Relaxed surfaces of Sr2BeZn3P4 (P-3m1)

Miller indices refer to the conventional cell with roughly a = 8.0 Å, c = 7.0 Å. A slab's termination, or an adsorbate's site, needn't be the most stable one. Unless it was free, the lattice is the bulk crystal's, which may come from another functional.

A (02-21) slab (8 Be, 32 P, 16 Sr and 24 Zn atoms), relaxed in r2SCAN:
80
Lattice="8.0365 0 0 4.0182 15.7419 0 0 0 26.6133" pbc="T T F"
Zn 4.018 6.492 8.202
Be 8.036 6.5 8.304
P 4.018 13.15 8.322
Zn 6.004 14.325 8.319
Zn 10.069 14.325 8.319
P 1.93 5.392 8.368
P 6.107 5.392 8.368
Sr 8.036 3.14 8.523
Sr 6.037 10.945 8.514
Sr 10.036 10.945 8.514
Sr 4.018 3.133 8.559
P 8.036 13.175 8.619
P 8.036 8.599 8.668
P 1.912 0.842 8.806
P 6.125 0.842 8.806
P 4.018 8.728 8.817
Zn 8.036 15.58 9.636
Be 4.018 15.66 9.646
Zn 1.984 7.666 9.655
Zn 6.053 7.666 9.655
Zn 4.018 12.785 10.738
Zn 2.017 4.929 10.796
Zn 6.02 4.929 10.796
Be 8.036 12.821 10.882
P 6.092 11.709 11.507
P 9.981 11.709 11.507
P 4.018 3.795 11.611
P 8.036 3.891 11.567
Sr 2.013 1.559 11.742
Sr 6.024 1.559 11.742
Sr 8.036 9.423 11.73
Sr 4.018 9.427 11.783
P 4.018 15.033 11.82
P 8.036 14.945 11.932
P 1.922 7.094 12
P 6.115 7.094 12
Zn 4.018 6.023 12.69
Be 8.036 5.979 12.664
Zn 6.016 13.896 12.674
Zn 10.057 13.896 12.674
Be 4.018 3.43 13.949
Zn 8.036 3.386 13.923
Zn 6.016 11.255 13.939
Zn 10.057 11.255 13.939
P 2.097 2.316 14.613
P 5.94 2.316 14.613
P 8.036 10.206 14.681
P 4.018 10.119 14.794
Sr 4.018 15.724 14.831
Sr 2.005 7.851 14.871
Sr 6.031 7.851 14.871
Sr 8.036 15.728 14.884
P 4.018 5.519 15.046
P 8.036 5.615 15.003
P 6.092 13.442 15.106
P 9.981 13.442 15.106
Be 8.036 12.33 15.731
Zn 2.002 4.481 15.817
Zn 6.035 4.481 15.817
Zn 4.018 12.366 15.875
Zn 2.035 1.744 16.958
Zn 6.002 1.744 16.958
Be 4.018 9.492 16.967
Zn 8.036 9.571 16.977
P 8.036 0.681 17.796
P 5.93 8.568 17.807
P 10.143 8.568 17.807
P 4.018 0.81 17.946
P 8.036 11.976 17.994
Sr 4.018 6.269 18.09
Sr 8.036 6.277 18.054
Sr 6.037 14.206 18.099
Sr 10.036 14.206 18.099
P 2.088 4.018 18.245
P 5.948 4.018 18.245
Be 4.018 2.909 18.31
Zn 6.004 10.826 18.294
Zn 10.069 10.826 18.294
P 4.018 12.001 18.292
Zn 8.036 2.917 18.411

A (0001) slab (4 Be, 16 P, 8 Sr and 12 Zn atoms), relaxed in r2SCAN:
40
Lattice="8.0365 0 0 -4.0182 6.9598 0 0 0 27.8201" pbc="T T F"
Zn 2.008 1.159 7.949
Zn 6.029 1.159 7.949
Zn 4.018 4.641 7.949
Be 0 4.64 8.011
P 4.018 2.32 8.318
P 0 2.42 8.269
P -1.923 5.75 8.269
P 1.923 5.75 8.269
Sr 0 0 10.375
Sr -2.003 3.484 10.384
Sr 2.003 3.484 10.384
Sr 0 6.952 10.384
P 2.082 1.202 12.343
P 5.954 1.202 12.343
P 4.018 4.556 12.343
P 0 4.64 12.431
Zn 0 2.312 13.004
Zn -2.016 5.804 13.004
Zn 2.016 5.804 13.004
Be 4.018 2.32 13.05
Zn 2.002 1.156 14.816
Zn 6.034 1.156 14.816
Be 0 4.64 14.77
Zn 4.018 4.648 14.816
P 4.018 2.32 15.389
P 0 2.404 15.477
P -1.936 5.758 15.477
P 1.936 5.758 15.477
Sr 0 0 17.445
Sr 4.018 0.008 17.436
Sr 2.016 3.476 17.436
Sr 6.021 3.476 17.436
P 0 4.64 19.502
P 2.095 1.21 19.551
P 5.941 1.21 19.551
P 4.018 4.54 19.551
Be 4.018 2.32 19.809
Zn 0 2.319 19.872
Zn -2.01 5.801 19.872
Zn 2.01 5.801 19.872
